Relaxed point defects in SiC (P63mc)

Each is one defect in a periodic cell, named by the atoms that it adds and removes. Nearby atoms may have rearranged, and its site needn't be the most stable one. Unless it was free, the lattice is the bulk crystal's, which may come from another functional.

Pb in place of one Si atom (C32PbSi31), loosely relaxed in r2SCAN:
64
Lattice="7.6885 2.6634 -5.0481 -1.5377 7.9901 -5.0481 7.6885 2.6634 5.0481" pbc="T T T"
C 4.612 9.779 -8.187
C 7.692 9.769 -8.179
Si 3.084 8.878 -7.554
Si 6.146 8.891 -7.555
C 4.62 6.209 -5.655
C 7.681 6.446 -5.74
C 3.119 8.87 -5.662
C 6.145 8.92 -5.661
C 9.246 8.901 -5.66
C 10.754 11.512 -5.661
Pb 7.691 4.437 -5.004
Si 0.042 7.063 -5.034
Si 3.084 7.097 -5.034
Si 9.234 7.147 -5.038
Si 6.134 7.156 -5.036
Si 4.62 9.769 -5.023
Si 7.698 9.759 -5.024
Si 10.764 9.765 -5.03
Si 12.266 12.398 -5.038
C 1.546 4.447 -3.145
C 4.611 4.438 -3.133
C 10.762 4.433 -3.132
C 3.076 7.101 -3.141
C 6.149 7.103 -3.133
C 9.213 7.096 -3.139
C 12.276 7.112 -3.143
C 7.691 9.747 -3.143
C 4.611 9.753 -3.144
C 10.762 9.766 -3.133
C 13.817 9.782 -3.143
C 7.686 4.44 -2.859
Si -0.007 3.595 -2.539
Si 3.07 3.55 -2.505
Si 1.547 6.216 -2.505
Si 4.61 6.215 -2.509
Si 10.749 6.211 -2.507
Si 3.078 8.868 -2.507
Si 6.15 8.881 -2.505
Si 9.23 8.87 -2.505
Si 12.297 8.879 -2.504
Si 6.124 3.543 -2.441
Si 9.247 3.539 -2.441
Si 7.682 6.241 -2.441
C 1.747 0.767 -0.692
C 13.634 6.104 -0.693
C 3.065 3.543 -0.608
C 6.12 3.55 -0.565
C 9.243 3.541 -0.565
C 4.61 6.215 -0.613
C 7.673 6.24 -0.565
C 10.723 6.198 -0.613
C 9.254 8.843 -0.612
C 6.151 8.89 -0.608
Si 3.131 1.758 0.014
Si 4.593 4.446 0.025
Si 7.681 4.442 0.029
Si 10.775 4.433 0.023
Si 6.133 7.115 0.025
Si 9.225 7.093 0.025
Si 12.247 7.089 0.012
C 7.685 4.44 1.948
C 10.781 4.447 1.905
Si 6.109 3.534 2.509
Si 9.264 3.529 2.507

Pb in place of one Si atom (C32PbSi31, charge +2), loosely relaxed in r2SCAN:
64
Lattice="7.6885 2.6634 -5.0481 -1.5377 7.9901 -5.0481 7.6885 2.6634 5.0481" pbc="T T T"
C 4.606 9.782 -8.186
C 7.679 9.771 -8.188
Si 3.063 8.881 -7.56
Si 6.136 8.889 -7.556
C 7.693 6.594 -5.786
C 3.033 8.891 -5.662
C 6.113 8.949 -5.676
C 9.264 8.965 -5.666
C 4.62 6.253 -5.648
C 10.795 11.588 -5.647
Si 3.042 7.129 -5.005
Si 6.122 7.226 -5.03
Si 9.254 7.241 -5.022
Si 4.6 9.786 -5.022
Si 7.694 9.772 -5.035
Si 10.789 9.805 -5.016
Si 12.396 12.311 -5.023
Si 4.477 4.574 -4.929
Pb 7.697 4.762 -4.812
C 4.62 9.729 -3.166
C 7.677 9.724 -3.171
C 4.611 4.435 -3.103
C 10.76 4.447 -3.099
C 1.564 4.475 -3.137
C 3.084 7.118 -3.122
C 6.162 7.075 -3.14
C 9.23 7.115 -3.12
C 12.328 7.089 -3.077
C 10.771 9.773 -3.123
C 13.815 9.775 -3.13
C 7.691 4.448 -2.763
Si 0.002 3.618 -2.573
Si 3.05 3.541 -2.491
Si 1.549 6.241 -2.503
Si 4.618 6.225 -2.481
Si 10.773 6.24 -2.482
Si 6.152 8.832 -2.501
Si 3.102 8.883 -2.488
Si 9.223 8.901 -2.509
Si 12.306 8.882 -2.498
Si 6.121 3.528 -2.426
Si 9.257 3.52 -2.425
Si 7.699 6.276 -2.386
C 14.542 5.818 -0.887
C 9.272 3.548 -0.565
C 3.042 3.568 -0.593
C 6.12 3.558 -0.562
C 4.593 6.176 -0.593
C 10.806 6.228 -0.592
C 6.146 8.664 -0.605
C 9.22 8.909 -0.613
C 7.727 6.227 -0.546
Si 7.711 4.451 -0.011
Si 9.233 7.14 0.045
Si 7.601 9.631 0.02
Si 3.205 1.894 0.12
Si 4.614 4.441 0.062
Si 10.788 4.442 0.059
Si 6.142 7.001 0.054
C 7.692 4.504 1.843
C 10.734 4.427 1.964
Si 6.239 3.518 2.445
Si 9.143 3.512 2.434
C 8.555 3.16 4.162

Pb in place of one Si atom (C32PbSi31, charge -2), loosely relaxed in r2SCAN:
64
Lattice="7.6885 2.6634 -5.0481 -1.5377 7.9901 -5.0481 7.6885 2.6634 5.0481" pbc="T T T"
C 4.602 9.777 -8.186
C 7.687 9.767 -8.185
Si 6.145 8.882 -7.559
Si 3.064 8.874 -7.545
C 7.667 6.554 -5.782
C 4.613 6.203 -5.662
C 3.139 8.868 -5.659
C 6.132 8.933 -5.673
C 9.25 8.901 -5.66
C 10.744 11.491 -5.661
Pb 7.695 4.419 -5.031
Si 3.075 7.093 -5.041
Si 9.212 7.147 -5.045
Si 6.132 7.166 -5.048
Si 7.693 9.743 -5.033
Si 4.619 9.775 -5.022
Si 10.757 9.758 -5.03
Si 12.244 12.401 -5.046
C 12.256 7.119 -3.156
C 4.607 9.74 -3.152
C 7.677 9.726 -3.158
C 13.794 9.78 -3.153
C 1.547 4.44 -3.15
C 4.601 4.434 -3.139
C 10.754 4.426 -3.138
C 3.064 7.098 -3.142
C 6.14 7.098 -3.138
C 9.201 7.091 -3.137
C 10.749 9.764 -3.13
C 7.676 4.436 -2.743
Si 3.062 3.544 -2.513
Si -0.018 3.615 -2.529
Si 1.528 6.202 -2.499
Si 4.603 6.21 -2.522
Si 10.748 6.203 -2.509
Si 3.072 8.878 -2.5
Si 6.14 8.877 -2.514
Si 9.216 8.874 -2.495
Si 12.284 8.876 -2.508
Si 6.124 3.549 -2.433
Si 9.23 3.54 -2.434
Si 7.668 6.223 -2.432
C 1.876 0.683 -0.758
C 13.511 6.039 -0.742
C 3.052 3.539 -0.615
C 6.092 3.549 -0.552
C 9.247 3.528 -0.553
C 4.6 6.213 -0.628
C 10.693 6.189 -0.624
C 7.651 6.251 -0.551
C 9.257 8.813 -0.61
C 6.14 8.891 -0.616
Si 3.133 1.74 -0.001
Si 4.576 4.448 0.02
Si 7.666 4.44 0.009
Si 10.776 4.43 0.014
Si 6.115 7.116 0.022
Si 9.209 7.078 0.028
Si 12.225 7.07 -0.002
Si 7.74 9.718 0
C 10.783 4.453 1.888
C 7.675 4.435 1.967
Si 6.073 3.516 2.516
Si 9.288 3.506 2.507

Pb in place of one Si atom (C32PbSi31, charge -1, atomic moments summing to 0.4 μB), relaxed in r2SCAN:
64
Lattice="7.6885 2.6634 -5.0481 -1.5377 7.9901 -5.0481 7.6885 2.6634 5.0481" pbc="T T T"
C 4.605 9.776 -8.188
C 7.687 9.767 -8.184
Si 3.071 8.875 -7.551
Si 6.144 8.885 -7.558
C 7.673 6.497 -5.763
C 4.615 6.207 -5.661
C 3.124 8.868 -5.662
C 6.135 8.926 -5.67
C 9.245 8.901 -5.662
C 10.747 11.503 -5.662
Pb 7.688 4.432 -5.019
Si 3.077 7.094 -5.039
Si 9.222 7.147 -5.043
Si 6.131 7.16 -5.045
Si 4.616 9.773 -5.026
Si 7.693 9.751 -5.031
Si 10.758 9.762 -5.032
Si 12.253 12.399 -5.043
C 1.545 4.444 -3.15
C 12.265 7.116 -3.152
C 4.607 9.746 -3.151
C 7.681 9.738 -3.153
C 13.803 9.78 -3.152
C 4.604 4.436 -3.138
C 10.756 4.429 -3.136
C 3.068 7.1 -3.143
C 6.142 7.101 -3.138
C 9.206 7.094 -3.139
C 10.752 9.765 -3.134
C 7.68 4.438 -2.812
Si 3.064 3.547 -2.513
Si -0.014 3.607 -2.537
Si 1.534 6.208 -2.504
Si 4.605 6.212 -2.518
Si 10.749 6.206 -2.51
Si 3.073 8.874 -2.504
Si 6.142 8.879 -2.512
Si 9.219 8.873 -2.503
Si 12.289 8.879 -2.509
Si 6.122 3.546 -2.44
Si 9.237 3.538 -2.44
Si 7.673 6.232 -2.44
C 1.795 0.733 -0.721
C 13.578 6.076 -0.716
C 3.056 3.541 -0.615
C 9.242 3.535 -0.561
C 6.105 3.551 -0.563
C 4.602 6.214 -0.624
C 7.66 6.244 -0.562
C 10.708 6.194 -0.621
C 9.251 8.831 -0.613
C 6.143 8.889 -0.614
Si 3.128 1.75 0.006
Si 4.583 4.448 0.02
Si 7.671 4.442 0.021
Si 10.772 4.432 0.017
Si 6.122 7.114 0.019
Si 9.215 7.086 0.023
Si 12.234 7.08 0.003
Si 7.73 9.723 0.006
C 10.778 4.449 1.895
C 7.677 4.438 1.954
Si 6.088 3.524 2.511
Si 9.271 3.519 2.506

Pb in place of one Si atom (C32PbSi31, charge +1, atomic moments summing to 0.5 μB), loosely relaxed in r2SCAN:
64
Lattice="7.6885 2.6634 -5.0481 -1.5377 7.9901 -5.0481 7.6885 2.6634 5.0481" pbc="T T T"
C 4.617 9.797 -8.193
C 7.683 9.762 -8.192
Si 3.065 8.888 -7.563
Si 6.139 8.895 -7.56
C 7.666 6.583 -5.765
C 2.966 8.906 -5.665
C 6.089 8.986 -5.679
C 9.256 8.953 -5.656
C 10.832 11.615 -5.664
C 4.583 6.309 -5.636
Si 3.034 7.147 -5.014
Si 9.233 7.2 -5.009
Si 6.095 7.275 -5.04
Si 4.54 9.787 -5.027
Si 7.687 9.783 -5.039
Si 10.792 9.811 -5.017
Si 12.477 12.325 -5.038
Si 4.463 4.584 -4.918
Pb 7.229 4.749 -4.839
C 4.612 9.722 -3.169
C 7.678 9.731 -3.168
C 10.731 4.441 -3.124
C 1.552 4.476 -3.131
C 4.571 4.455 -3.054
C 3.074 7.127 -3.121
C 6.156 7.081 -3.142
C 9.235 7.112 -3.115
C 10.769 9.776 -3.128
C 13.813 9.772 -3.125
C 12.36 7.075 -3.034
C 7.669 4.449 -2.802
Si 0.003 3.621 -2.554
Si 9.239 3.529 -2.461
Si 3.039 3.553 -2.468
Si 1.548 6.241 -2.496
Si 4.6 6.232 -2.466
Si 10.778 6.22 -2.481
Si 6.156 8.836 -2.501
Si 3.078 8.898 -2.51
Si 9.23 8.891 -2.507
Si 12.303 8.884 -2.479
Si 6.101 3.541 -2.396
Si 7.703 6.265 -2.401
C 1.201 0.614 -0.795
C 3.009 3.546 -0.575
C 9.277 3.551 -0.587
C 4.592 6.177 -0.575
C 7.721 6.209 -0.554
C 10.774 6.228 -0.591
C 6.207 8.653 -0.607
C 9.25 8.867 -0.61
C 6.108 3.561 -0.54
Si 2.957 1.795 0.044
Si 7.72 4.444 -0.008
Si 10.806 4.46 0.037
Si 9.235 7.111 0.045
Si 7.674 9.619 0.014
Si 4.588 4.42 0.082
Si 6.15 6.989 0.057
C 7.745 4.504 1.847
C 10.767 4.447 1.927
Si 9.219 3.522 2.438
Si 6.33 3.49 2.462
C 7.215 3.054 4.097
